Relaxed structures from a DFT study of these cases:
- a single Mo adatom on 4H-SiC(0001), with one H on each top Si atom
- a 2-atom Mo cluster on 4H-SiC(0001), with one H on each top Si atom
- a 3-atom Mo cluster on 4H-SiC(0001), with one H on each top Si atom

They can include metastable forms and reference structures, such as a clean host or a free molecule. Learned potentials proposed many of the starting structures, and made any amorphous part.

A slab (C48H24Mo3Si48), relaxed in PBEsol with the first 36 atoms held:
123
Lattice="10.6518 0 0 -5.3259 9.2248 0 0 0 29.3" pbc="T T F"
H 0 0 2
H 5.326 0 2
H 2.663 1.537 2
H 7.989 1.537 2
H 0 3.075 2
H 5.326 3.075 2
H -2.663 4.612 2
H 2.663 4.612 2
H 0 6.15 2
H 5.326 6.15 2
H -2.663 7.687 2
H 2.663 7.687 2
C 0 0 3.098
C 5.326 0 3.098
C 2.663 1.537 3.098
C 7.989 1.537 3.098
C 0 3.075 3.098
C 5.326 3.075 3.098
C -2.663 4.612 3.098
C 2.663 4.612 3.098
C 0 6.15 3.098
C 5.326 6.15 3.098
C -2.663 7.687 3.098
C 2.663 7.687 3.098
Si 3.551 0 3.729
Si 8.876 0 3.729
Si 0.888 1.537 3.729
Si 6.214 1.537 3.729
Si -1.775 3.075 3.729
Si 3.551 3.075 3.729
Si 0.888 4.612 3.729
Si 6.214 4.612 3.729
Si -1.775 6.15 3.729
Si 3.551 6.15 3.729
Si -4.438 7.687 3.729
Si 0.888 7.687 3.729
C 0.888 1.537 5.617
C 6.215 1.538 5.618
C 3.551 3.075 5.617
C 8.874 3.075 5.616
C 0.888 4.612 5.617
C 6.215 4.611 5.618
C -1.775 6.151 5.618
C 3.552 6.152 5.616
C 0.887 7.687 5.618
C 6.213 7.687 5.618
C -1.774 9.222 5.616
C 3.551 9.223 5.618
Si 0.001 0.001 6.249
Si 5.327 0.002 6.248
Si 2.665 1.534 6.243
Si 7.991 1.535 6.248
Si -0.003 3.075 6.243
Si 5.325 3.075 6.249
Si -2.661 4.614 6.248
Si 2.665 4.615 6.243
Si 0.001 6.148 6.249
Si 5.327 6.147 6.248
Si -2.665 7.688 6.248
Si 2.661 7.687 6.248
C 0.001 0.001 8.137
C 5.327 0.005 8.134
C 2.666 1.533 8.123
C 7.994 1.534 8.134
C -0.004 3.075 8.123
C 5.325 3.075 8.137
C -2.658 4.616 8.134
C 2.666 4.616 8.123
C 0.001 6.149 8.137
C 5.327 6.144 8.134
C -2.668 7.689 8.134
C 2.658 7.685 8.134
Si 1.776 3.075 8.735
Si 1.776 0.006 8.776
Si 7.102 0 8.772
Si -0.882 1.541 8.776
Si 4.433 1.54 8.776
Si 7.107 3.075 8.756
Si -0.882 4.609 8.776
Si 4.433 4.609 8.776
Si -3.55 6.15 8.772
Si 1.776 6.143 8.776
Si -0.89 7.692 8.756
Si 4.436 7.682 8.756
C 1.776 3.075 10.594
C 7.12 3.075 10.635
C -0.897 7.703 10.635
C 4.429 7.671 10.635
C 1.772 0.01 10.681
C 7.101 0 10.677
C -0.877 1.539 10.68
C 4.432 1.546 10.68
C -0.876 4.61 10.681
C 4.431 4.604 10.681
C -3.55 6.15 10.677
C 1.772 6.139 10.68
Si 5.315 0.004 11.27
Si 7.998 1.545 11.27
Si 2.638 1.582 11.326
Si 0.052 3.074 11.326
Si 5.355 3.075 11.27
Si -2.654 4.604 11.27
Si 2.637 4.568 11.326
Si 5.315 6.146 11.27
Si -0.014 6.175 11.27
Si -2.661 7.699 11.27
Si 2.665 7.676 11.27
Si 5.312 9.2 11.27
H 7.992 1.577 12.782
H 5.502 3.074 12.758
H 7.991 4.573 12.782
H 5.291 6.168 12.782
H -0.087 6.302 12.758
H -2.63 7.709 12.782
H 2.696 7.665 12.782
H 5.238 9.073 12.758
H -0.035 9.207 12.782
Mo 2.431 1.945 13.841
Mo 0.47 3.072 13.841
Mo 2.426 4.207 13.841
H 0.708 1.214 14.009
H 3.921 3.08 14.009
H 0.698 4.93 14.008

A slab (C48H24Mo3Si48), relaxed in rev-vdW-DF2 with the first 36 atoms held:
123
Lattice="10.6518 0 0 -5.3259 9.2248 0 0 0 29.3" pbc="T T F"
H 0 0 2
H 5.326 0 2
H 2.663 1.537 2
H 7.989 1.537 2
H 0 3.075 2
H 5.326 3.075 2
H -2.663 4.612 2
H 2.663 4.612 2
H 0 6.15 2
H 5.326 6.15 2
H -2.663 7.687 2
H 2.663 7.687 2
C 0 0 3.098
C 5.326 0 3.098
C 2.663 1.537 3.098
C 7.989 1.537 3.098
C 0 3.075 3.098
C 5.326 3.075 3.098
C -2.663 4.612 3.098
C 2.663 4.612 3.098
C 0 6.15 3.098
C 5.326 6.15 3.098
C -2.663 7.687 3.098
C 2.663 7.687 3.098
Si 3.551 0 3.729
Si 8.876 0 3.729
Si 0.888 1.537 3.729
Si 6.214 1.537 3.729
Si -1.775 3.075 3.729
Si 3.551 3.075 3.729
Si 0.888 4.612 3.729
Si 6.214 4.612 3.729
Si -1.775 6.15 3.729
Si 3.551 6.15 3.729
Si -4.438 7.687 3.729
Si 0.888 7.687 3.729
C 0.888 1.537 5.624
C 6.215 1.538 5.625
C 3.551 3.075 5.624
C 8.875 3.075 5.623
C 0.888 4.612 5.624
C 6.215 4.611 5.625
C -1.774 6.151 5.625
C 3.552 6.151 5.623
C 0.887 7.687 5.625
C 6.213 7.687 5.625
C -1.774 9.223 5.623
C 3.551 9.223 5.625
Si 0.001 0.001 6.262
Si 5.327 0.002 6.26
Si 2.665 1.535 6.256
Si 7.991 1.536 6.26
Si -0.003 3.075 6.256
Si 5.325 3.075 6.262
Si -2.661 4.614 6.26
Si 2.665 4.615 6.256
Si 0.001 6.148 6.262
Si 5.327 6.147 6.26
Si -2.665 7.688 6.26
Si 2.661 7.686 6.26
C 2.665 1.534 8.144
C -0.003 3.075 8.144
C 2.665 4.615 8.144
C 0.001 0.001 8.155
C 5.327 0.005 8.15
C 7.994 1.534 8.15
C 5.325 3.075 8.155
C -2.658 4.615 8.15
C 0.001 6.149 8.155
C 5.327 6.144 8.15
C -2.667 7.689 8.15
C 2.659 7.685 8.15
Si 1.776 0.006 8.799
Si 7.102 0 8.792
Si -0.882 1.541 8.799
Si 4.433 1.54 8.799
Si 1.776 3.075 8.764
Si 7.108 3.075 8.778
Si -0.882 4.609 8.799
Si 4.433 4.609 8.799
Si -3.55 6.15 8.792
Si 1.776 6.144 8.799
Si -0.891 7.693 8.778
Si 4.435 7.681 8.778
C 1.776 3.075 10.63
C 1.771 0.008 10.71
C 7.102 0 10.702
C -0.878 1.537 10.71
C 4.434 1.546 10.71
C 7.121 3.075 10.662
C -0.878 4.613 10.71
C 4.434 4.604 10.71
C -3.55 6.15 10.702
C 1.771 6.142 10.71
C -0.897 7.704 10.662
C 4.429 7.67 10.662
Si 5.317 0.004 11.305
Si 7.997 1.544 11.305
Si 5.358 3.075 11.304
Si -2.655 4.606 11.305
Si 5.317 6.146 11.305
Si -0.015 6.177 11.304
Si -2.661 7.697 11.305
Si 2.665 7.677 11.305
Si 5.31 9.197 11.304
Si 2.639 1.579 11.365
Si 0.049 3.075 11.365
Si 2.639 4.571 11.365
H 7.987 1.571 12.814
H 5.513 3.074 12.785
H 7.987 4.579 12.814
H 5.298 6.169 12.814
H -0.092 6.312 12.785
H -2.632 7.702 12.814
H 2.694 7.672 12.814
H 5.232 9.063 12.785
H -0.028 9.206 12.814
Mo 2.435 1.938 13.9
Mo 0.461 3.072 13.9
Mo 2.431 4.214 13.9
H 0.703 1.206 14.088
H 3.93 3.08 14.088
H 0.694 4.938 14.088
